Relaxed surfaces of FeV2O6 (P-1)

Miller indices refer to the conventional cell with roughly a = 7.2 Å, b = 8.9 Å, c = 4.8 Å, alpha = 90.3°, beta = 93.7°, gamma = 102.0°. A slab's termination, or an adsorbate's site, needn't be the most stable one. Unless it was free, the lattice is the bulk crystal's, which may come from another functional.

A (010) slab with H added as an adsorbate (6 Fe, 1 H, 36 O and 12 V atoms, net moment 1 μB), relaxed in r2SCAN+U with the first 17 atoms held:
55
Lattice="7.2395 0 0 -0.6376 9.6757 0 0 0 23.2298" pbc="T T F"
O 0.828 2.089 5.77
O 0.2 6.535 5.939
Fe 6.944 0.644 6.252
O 2.732 6.744 6.694
O 3.051 1.352 6.927
V 0.979 7.381 7.011
O 0.135 8.932 7.019
V 1.345 2.843 7.204
O 0.12 3.914 7.41
O 2.728 3.996 7.526
O 5.556 0.531 7.596
O 5.017 5.529 7.612
V 3.412 5.616 7.8
V 3.844 0.577 8.105
O 2.494 8.75 8.352
O 0.688 6.601 8.588
O 1.122 1.84 8.721
Fe 7.116 0.083 8.885
Fe 6.64 4.926 8.919
O 5.34 8.1 9.382
O 5.708 3.159 9.544
O 3.212 6.345 9.46
O 3.563 1.534 9.623
V 1.611 7.569 10.065
O 1.031 4.009 10.235
O 0.517 8.866 10.21
V 1.923 2.538 10.277
O 5.62 5.706 10.421
V 4.69 7.098 10.473
O 5.949 0.8 10.68
V 5.003 2.243 10.659
O 3.025 8.285 11.146
O 3.448 3.343 11.16
O 1.108 6.547 11.227
O 1.203 1.641 11.405
Fe -0.622 9.556 11.866
Fe 0.73 4.78 12.001
O 5.365 7.596 12.137
O 5.745 2.921 12.356
O 3.611 1.256 12.6
V 2.562 9.247 12.692
V 3.498 3.295 13.08
O 0.846 9.009 13.152
O 1.905 3.684 13.328
O 4.171 5.14 13.343
O 6.846 5.525 13.32
V 5.399 6.329 13.46
O 6.419 0.621 13.822
O 3.38 8.611 13.886
V 5.981 2.279 13.956
H 0.793 3.316 14.515
Fe -0.565 8.711 14.495
O 4.484 2.638 14.635
O -0.067 3.07 14.934
O 5.61 7.213 14.909

A (010) slab with H added as an adsorbate (6 Fe, 1 H, 36 O and 12 V atoms, net moment 1 μB), relaxed in r2SCAN+U with the first 17 atoms held:
55
Lattice="7.2395 0 0 -0.6376 9.6757 0 0 0 23.2298" pbc="T T F"
O 0.828 2.089 5.77
O 0.2 6.535 5.939
Fe 6.944 0.644 6.252
O 2.732 6.744 6.694
O 3.051 1.352 6.927
V 0.979 7.381 7.011
O 0.135 8.932 7.019
V 1.345 2.843 7.204
O 0.12 3.914 7.41
O 2.728 3.996 7.526
O 5.556 0.531 7.596
O 5.017 5.529 7.612
V 3.412 5.616 7.8
V 3.844 0.577 8.105
O 2.494 8.75 8.352
O 0.688 6.601 8.588
O 1.122 1.84 8.721
Fe 7.134 0.112 8.882
Fe 6.62 4.941 8.88
O 5.609 3.236 9.441
O 5.334 8.073 9.354
O 3.224 6.3 9.47
O 3.555 1.562 9.627
V 1.537 7.475 10.067
O 0.976 3.987 10.223
O 0.527 8.837 10.227
V 1.921 2.561 10.315
O 5.684 5.718 10.508
V 4.699 7.102 10.471
O 5.98 0.883 10.568
V 5.027 2.326 10.628
O 0.993 6.48 11.22
O 3.015 8.086 11.17
O 3.422 3.301 11.261
O 1.228 1.64 11.442
Fe 6.593 9.649 11.829
Fe 0.111 4.747 11.87
O 5.394 7.815 12.08
O 5.921 3.12 12.153
O 3.822 0.783 12.472
V 2.586 8.995 12.673
V 3.248 3.937 13.057
O 1.625 4.074 13.116
O 0.883 9.055 13.087
O 3.979 5.647 13.252
O 6.648 5.765 13.39
V 5.323 6.707 13.526
O 6.362 0.746 13.762
V 5.806 2.427 13.819
O 3.267 8.277 14.12
O 4.116 2.854 14.217
Fe -0.441 9.034 14.52
H 3.957 8.638 14.697
O 6.722 3.215 14.83
O 5.621 7.638 14.973

A (010) slab with H added as an adsorbate (6 Fe, 1 H, 36 O and 12 V atoms, net moment 1 μB), relaxed in r2SCAN+U with the first 17 atoms held:
55
Lattice="7.2395 0 0 -0.6376 9.6757 0 0 0 23.2298" pbc="T T F"
O 0.828 2.089 5.77
O 0.2 6.535 5.939
Fe 6.944 0.644 6.252
O 2.732 6.744 6.694
O 3.051 1.352 6.927
V 0.979 7.381 7.011
O 0.135 8.932 7.019
V 1.345 2.843 7.204
O 0.12 3.914 7.41
O 2.728 3.996 7.526
O 5.556 0.531 7.596
O 5.017 5.529 7.612
V 3.412 5.616 7.8
V 3.844 0.577 8.105
O 2.494 8.75 8.352
O 0.688 6.601 8.588
O 1.122 1.84 8.721
Fe 7.134 0.108 8.879
Fe 6.618 4.939 8.881
O 5.328 8.074 9.35
O 5.606 3.237 9.447
O 3.22 6.301 9.468
O 3.553 1.563 9.629
V 1.536 7.474 10.067
O 0.967 3.988 10.219
O 0.527 8.841 10.224
V 1.923 2.565 10.312
O 5.68 5.723 10.505
V 4.694 7.106 10.47
O 5.989 0.884 10.559
V 5.027 2.322 10.632
O 0.993 6.485 11.224
O 3.015 8.087 11.171
O 3.419 3.31 11.262
O 1.233 1.647 11.441
Fe 6.599 9.658 11.824
Fe 0.122 4.741 11.867
O 5.397 7.824 12.076
O 5.922 3.121 12.153
O 3.858 0.793 12.45
V 2.595 9.014 12.672
V 3.255 3.935 13.059
O 1.638 4.094 13.135
O 0.89 9.08 13.078
O 3.998 5.639 13.223
O 6.678 5.777 13.391
V 5.34 6.701 13.505
O 6.386 0.755 13.755
V 5.811 2.428 13.817
O 3.231 8.301 14.133
O 4.122 2.857 14.22
Fe -0.427 9.038 14.511
H 4.029 8.534 14.646
O 6.731 3.22 14.823
O 5.594 7.663 14.945

A (010) slab with H added as an adsorbate (6 Fe, 1 H, 36 O and 12 V atoms, net moment 1 μB), relaxed in r2SCAN+U with the first 17 atoms held:
55
Lattice="7.2395 0 0 -0.6376 9.6757 0 0 0 23.2298" pbc="T T F"
O 0.828 2.089 5.77
O 0.2 6.535 5.939
Fe 6.944 0.644 6.252
O 2.732 6.744 6.694
O 3.051 1.352 6.927
V 0.979 7.381 7.011
O 0.135 8.932 7.019
V 1.345 2.843 7.204
O 0.12 3.914 7.41
O 2.728 3.996 7.526
O 5.556 0.531 7.596
O 5.017 5.529 7.612
V 3.412 5.616 7.8
V 3.844 0.577 8.105
O 2.494 8.75 8.352
O 0.688 6.601 8.588
O 1.122 1.84 8.721
Fe 7.172 0.103 8.85
Fe 6.672 4.918 8.942
O 5.574 3.237 9.333
O 5.316 8.148 9.26
O 3.201 6.313 9.473
O 3.531 1.548 9.65
V 1.507 7.39 10.124
O 1.053 3.999 10.16
O 0.521 8.761 10.232
V 1.88 2.594 10.311
O 5.664 5.84 10.38
V 4.709 7.188 10.406
O 6.027 0.9 10.481
V 5.037 2.282 10.507
O 2.988 8.138 11.075
O 3.448 3.287 11.316
O 0.991 6.441 11.373
O 1.169 1.693 11.476
Fe 0.075 0.002 11.82
O 5.873 3.084 11.999
O 5.406 8.033 11.999
O 4.162 0.639 12.729
V 2.733 8.914 12.689
O 4.607 5.582 12.848
V 3.737 4.102 12.905
Fe 0.569 5.535 13.135
O 1.058 9.149 13.084
O 2.259 4.563 13.398
V 5.12 7.208 13.636
V 6.148 2.734 13.651
O 6.821 1.186 13.921
O 3.347 7.794 13.868
O 6.78 6.924 14.075
O 4.456 3.108 14.19
O -0.157 3.978 14.201
Fe -0.253 9.106 14.481
O 5.347 8.484 15.259
H 4.626 9.117 15.328

A (010) slab with H added as an adsorbate (6 Fe, 1 H, 36 O and 12 V atoms, net moment 1 μB), relaxed in r2SCAN+U with the first 17 atoms held:
55
Lattice="7.2395 0 0 -0.6376 9.6757 0 0 0 23.2298" pbc="T T F"
O 0.828 2.089 5.77
O 0.2 6.535 5.939
Fe 6.944 0.644 6.252
O 2.732 6.744 6.694
O 3.051 1.352 6.927
V 0.979 7.381 7.011
O 0.135 8.932 7.019
V 1.345 2.843 7.204
O 0.12 3.914 7.41
O 2.728 3.996 7.526
O 5.556 0.531 7.596
O 5.017 5.529 7.612
V 3.412 5.616 7.8
V 3.844 0.577 8.105
O 2.494 8.75 8.352
O 0.688 6.601 8.588
O 1.122 1.84 8.721
Fe 7.174 0.101 8.839
Fe 6.674 4.916 8.946
O 5.323 8.142 9.253
O 5.572 3.25 9.372
O 3.202 6.313 9.474
O 3.532 1.552 9.651
V 1.519 7.391 10.116
O 1.06 3.993 10.167
O 0.531 8.766 10.217
V 1.876 2.582 10.319
O 5.67 5.842 10.388
V 4.712 7.189 10.402
O 6.022 0.895 10.465
V 5.037 2.279 10.534
O 2.992 8.148 11.069
O 3.435 3.271 11.339
O 0.996 6.453 11.37
O 1.149 1.678 11.477
Fe -0.559 9.647 11.762
O 5.871 3.046 12.042
O 5.407 8.037 11.989
V 2.718 8.914 12.689
O 4.18 0.62 12.756
O 4.581 5.587 12.843
V 3.708 4.112 12.917
Fe 0.567 5.582 13.139
O 1.043 9.167 13.082
O 2.228 4.572 13.405
V 5.109 7.213 13.63
V 6.13 2.792 13.719
O 3.315 7.774 13.848
O 6.826 1.288 14.099
O 6.767 6.961 14.068
O 4.423 3.142 14.221
O -0.204 4.074 14.229
Fe -0.287 9.178 14.459
O 5.311 8.515 15.212
H 4.584 9.143 15.261

A (010) slab with H added as an adsorbate (6 Fe, 1 H, 36 O and 12 V atoms, net moment 1 μB), relaxed in r2SCAN+U with the first 17 atoms held:
55
Lattice="7.2395 0 0 -0.6376 9.6757 0 0 0 23.2298" pbc="T T F"
O 0.828 2.089 5.77
O 0.2 6.535 5.939
Fe 6.944 0.644 6.252
O 2.732 6.744 6.694
O 3.051 1.352 6.927
V 0.979 7.381 7.011
O 0.135 8.932 7.019
V 1.345 2.843 7.204
O 0.12 3.914 7.41
O 2.728 3.996 7.526
O 5.556 0.531 7.596
O 5.017 5.529 7.612
V 3.412 5.616 7.8
V 3.844 0.577 8.105
O 2.494 8.75 8.352
O 0.688 6.601 8.588
O 1.122 1.84 8.721
Fe 7.154 0.074 8.861
Fe 6.598 4.919 8.878
O 5.363 8.035 9.299
O 5.574 3.212 9.484
O 3.228 6.292 9.469
O 3.533 1.555 9.65
V 1.573 7.464 10.084
O 0.923 3.979 10.219
O 0.552 8.825 10.225
V 1.895 2.572 10.291
V 4.718 7.111 10.445
O 6.063 0.839 10.503
O 5.676 5.698 10.506
V 5.052 2.224 10.648
O 3.074 8.137 11.107
O 1.032 6.467 11.234
O 3.359 3.403 11.285
O 1.257 1.651 11.441
Fe -0.017 4.743 11.829
Fe -0.533 9.626 11.827
O 5.475 7.811 12.03
O 5.87 3.05 12.124
O 4.148 0.957 12.458
V 2.778 9.11 12.645
V 3.148 4.079 12.945
O 1.062 9.133 13.114
O 1.528 4.148 13.167
O 3.831 5.709 13.209
O 6.456 5.708 13.332
V 5.247 6.805 13.525
O 6.53 0.718 13.677
V 5.54 2.169 13.685
O 3.534 8.334 13.838
O 3.833 3.002 14.06
Fe -0.309 8.988 14.474
H -0.023 3.648 14.59
O 6.433 3.155 14.874
O 5.777 7.574 14.952

A (010) slab with H added as an adsorbate (6 Fe, 1 H, 36 O and 12 V atoms, net moment 1 μB), relaxed in r2SCAN+U with the first 17 atoms held:
55
Lattice="7.2395 0 0 -0.6376 9.6757 0 0 0 23.2298" pbc="T T F"
O 0.828 2.089 5.77
O 0.2 6.535 5.939
Fe 6.944 0.644 6.252
O 2.732 6.744 6.694
O 3.051 1.352 6.927
V 0.979 7.381 7.011
O 0.135 8.932 7.019
V 1.345 2.843 7.204
O 0.12 3.914 7.41
O 2.728 3.996 7.526
O 5.556 0.531 7.596
O 5.017 5.529 7.612
V 3.412 5.616 7.8
V 3.844 0.577 8.105
O 2.494 8.75 8.352
O 0.688 6.601 8.588
O 1.122 1.84 8.721
Fe 7.16 0.099 8.867
Fe 6.587 4.916 8.879
O 5.365 8.068 9.291
O 5.549 3.232 9.508
O 3.238 6.297 9.461
O 3.525 1.554 9.64
V 1.571 7.479 10.069
O 0.924 3.971 10.241
O 0.554 8.837 10.226
V 1.886 2.565 10.327
V 4.72 7.142 10.437
O 6.048 0.882 10.518
O 5.678 5.728 10.507
V 5.004 2.226 10.65
O 3.071 8.119 11.09
O 1.035 6.478 11.221
O 3.362 3.346 11.306
O 1.223 1.634 11.463
Fe -0.01 4.817 11.818
Fe -0.556 9.612 11.862
O 5.478 7.876 12.006
O 5.888 3.129 12.154
O 4.096 0.903 12.358
V 2.764 9.093 12.631
V 3.319 4.052 13.009
O 1.054 9.15 13.148
O 1.504 4.143 13.184
O 3.899 5.693 13.307
O 6.485 5.831 13.312
V 5.258 6.897 13.556
O 6.483 0.788 13.748
V 5.747 2.382 13.757
O 3.579 8.313 13.807
H 1.041 3.877 14.001
O 4.025 2.891 14.135
Fe -0.326 9.055 14.481
O 6.66 3.252 14.734
O 5.799 7.624 14.999

A (010) slab with H added as an adsorbate (6 Fe, 1 H, 36 O and 12 V atoms, net moment 1 μB), relaxed in r2SCAN+U with the first 17 atoms held:
55
Lattice="7.2395 0 0 -0.6376 9.6757 0 0 0 23.2298" pbc="T T F"
O 0.828 2.089 5.77
O 0.2 6.535 5.939
Fe 6.944 0.644 6.252
O 2.732 6.744 6.694
O 3.051 1.352 6.927
V 0.979 7.381 7.011
O 0.135 8.932 7.019
V 1.345 2.843 7.204
O 0.12 3.914 7.41
O 2.728 3.996 7.526
O 5.556 0.531 7.596
O 5.017 5.529 7.612
V 3.412 5.616 7.8
V 3.844 0.577 8.105
O 2.494 8.75 8.352
O 0.688 6.601 8.588
O 1.122 1.84 8.721
Fe 7.14 0.065 8.86
Fe 6.598 4.925 8.864
O 5.359 8.022 9.282
O 5.575 3.216 9.451
O 3.222 6.286 9.47
O 3.534 1.562 9.652
V 1.576 7.454 10.092
O 0.958 3.972 10.232
O 0.544 8.818 10.237
V 1.904 2.548 10.278
V 4.719 7.107 10.435
O 6.056 0.832 10.469
O 5.677 5.69 10.486
V 5.091 2.242 10.646
O 3.082 8.126 11.098
O 1.031 6.451 11.236
O 3.37 3.405 11.331
O 1.28 1.634 11.444
Fe -0.078 4.734 11.784
Fe -0.5 9.625 11.817
O 5.494 7.8 12.015
O 5.919 3.018 12.074
O 4.161 0.906 12.567
V 2.851 9.047 12.685
V 3.172 4.08 12.95
O 3.776 5.688 13.112
O 1.165 9.052 13.143
O 1.412 4.1 13.252
O 6.346 5.66 13.289
V 5.229 6.844 13.53
O 6.648 0.609 13.588
V 5.747 2.175 13.752
O 3.616 8.199 13.862
O 3.965 3.136 14.027
H 0.869 3.693 13.973
Fe -0.219 8.928 14.459
O 6.629 3.088 14.746
O 5.863 7.528 14.954

A (010) slab with H added as an adsorbate (6 Fe, 1 H, 36 O and 12 V atoms, net moment 1 μB), relaxed in r2SCAN+U with the first 17 atoms held:
55
Lattice="7.2395 0 0 -0.6376 9.6757 0 0 0 23.2298" pbc="T T F"
O 0.828 2.089 5.77
O 0.2 6.535 5.939
Fe 6.944 0.644 6.252
O 2.732 6.744 6.694
O 3.051 1.352 6.927
V 0.979 7.381 7.011
O 0.135 8.932 7.019
V 1.345 2.843 7.204
O 0.12 3.914 7.41
O 2.728 3.996 7.526
O 5.556 0.531 7.596
O 5.017 5.529 7.612
V 3.412 5.616 7.8
V 3.844 0.577 8.105
O 2.494 8.75 8.352
O 0.688 6.601 8.588
O 1.122 1.84 8.721
Fe 7.157 0.102 8.868
Fe 6.59 4.919 8.875
O 5.365 8.066 9.297
O 5.546 3.236 9.496
O 3.241 6.296 9.463
O 3.521 1.556 9.639
V 1.574 7.48 10.068
O 0.93 3.975 10.231
O 0.554 8.838 10.224
V 1.883 2.567 10.325
V 4.722 7.141 10.443
O 6.037 0.887 10.516
O 5.688 5.725 10.515
V 4.996 2.234 10.639
O 3.075 8.119 11.092
O 1.034 6.48 11.219
O 3.36 3.346 11.305
O 1.211 1.642 11.465
Fe -0.032 4.827 11.807
Fe -0.561 9.619 11.857
O 5.486 7.874 12.01
O 5.884 3.129 12.151
O 4.079 0.901 12.363
V 2.758 9.09 12.634
V 3.314 4.061 13.012
O 1.048 9.145 13.147
O 1.49 4.165 13.155
O 3.887 5.702 13.288
O 6.465 5.818 13.323
V 5.251 6.905 13.564
O 6.467 0.784 13.738
V 5.728 2.377 13.751
O 3.577 8.316 13.814
H 1.036 3.968 13.994
O 4.005 2.89 14.135
Fe -0.326 9.069 14.485
O 6.646 3.235 14.73
O 5.804 7.631 15.002

A (010) slab with H added as an adsorbate (6 Fe, 1 H, 36 O and 12 V atoms, net moment 1 μB), relaxed in r2SCAN+U with the first 17 atoms held:
55
Lattice="7.2395 0 0 -0.6376 9.6757 0 0 0 23.2298" pbc="T T F"
O 0.828 2.089 5.77
O 0.2 6.535 5.939
Fe 6.944 0.644 6.252
O 2.732 6.744 6.694
O 3.051 1.352 6.927
V 0.979 7.381 7.011
O 0.135 8.932 7.019
V 1.345 2.843 7.204
O 0.12 3.914 7.41
O 2.728 3.996 7.526
O 5.556 0.531 7.596
O 5.017 5.529 7.612
V 3.412 5.616 7.8
V 3.844 0.577 8.105
O 2.494 8.75 8.352
O 0.688 6.601 8.588
O 1.122 1.84 8.721
Fe 7.149 0.071 8.864
Fe 6.595 4.919 8.878
O 5.357 8.035 9.295
O 5.567 3.217 9.474
O 3.228 6.293 9.468
O 3.527 1.553 9.649
V 1.57 7.467 10.081
O 0.919 3.966 10.223
O 0.548 8.827 10.221
V 1.885 2.558 10.295
V 4.713 7.116 10.444
O 6.051 0.848 10.49
O 5.673 5.704 10.508
V 5.05 2.227 10.642
O 3.072 8.139 11.108
O 1.023 6.468 11.226
O 3.348 3.4 11.274
O 1.246 1.63 11.447
Fe -0.03 4.744 11.823
Fe -0.536 9.607 11.854
O 5.496 7.839 12.019
O 5.871 3.063 12.115
O 4.158 0.962 12.46
V 2.79 9.113 12.65
V 3.151 4.093 12.929
O 1.533 4.176 13.148
O 1.085 9.141 13.139
O 3.855 5.716 13.189
O 6.47 5.731 13.327
V 5.26 6.825 13.524
O 6.53 0.73 13.694
V 5.528 2.176 13.675
O 3.559 8.329 13.832
O 3.818 3.007 14.044
Fe -0.312 8.999 14.464
H -0.098 3.739 14.58
O 6.398 3.187 14.862
O 5.786 7.575 14.96

A (010) slab (6 Fe, 36 O and 12 V atoms), relaxed in r2SCAN+U with the first 17 atoms held:
54
Lattice="7.2395 0 0 -0.6376 9.6757 0 0 0 23.2298" pbc="T T F"
O 0.828 2.089 5.77
O 0.2 6.535 5.939
Fe 6.944 0.644 6.252
O 2.732 6.744 6.694
O 3.051 1.352 6.927
V 0.979 7.381 7.011
O 0.135 8.932 7.019
V 1.345 2.843 7.204
O 0.12 3.914 7.41
O 2.728 3.996 7.526
O 5.556 0.531 7.596
O 5.017 5.529 7.612
V 3.412 5.616 7.8
V 3.844 0.577 8.105
O 2.494 8.75 8.352
O 0.688 6.601 8.588
O 1.122 1.84 8.721
Fe 7.152 0.072 8.866
Fe 6.593 4.916 8.886
O 5.353 8.049 9.295
O 5.57 3.217 9.509
O 3.228 6.291 9.465
O 3.533 1.559 9.643
V 1.567 7.473 10.079
O 0.92 3.977 10.229
O 0.545 8.832 10.224
V 1.883 2.567 10.293
V 4.713 7.124 10.444
O 6.052 0.859 10.511
O 5.675 5.714 10.507
V 5.03 2.216 10.657
O 3.064 8.132 11.095
O 1.027 6.474 11.228
O 3.367 3.401 11.271
O 1.243 1.641 11.441
Fe 0.004 4.773 11.852
Fe -0.553 9.615 11.87
O 5.478 7.85 12.015
O 5.91 3.09 12.149
O 4.111 0.946 12.387
V 2.758 9.117 12.633
V 3.184 4.076 12.935
O 1.578 4.162 13.126
O 1.047 9.16 13.14
O 3.87 5.697 13.21
O 6.477 5.773 13.329
V 5.254 6.846 13.532
O 6.466 0.754 13.709
V 5.613 2.302 13.721
O 3.547 8.343 13.813
O 3.86 2.949 14.041
Fe -0.343 9.046 14.481
O 6.386 3.144 14.802
O 5.771 7.603 14.965
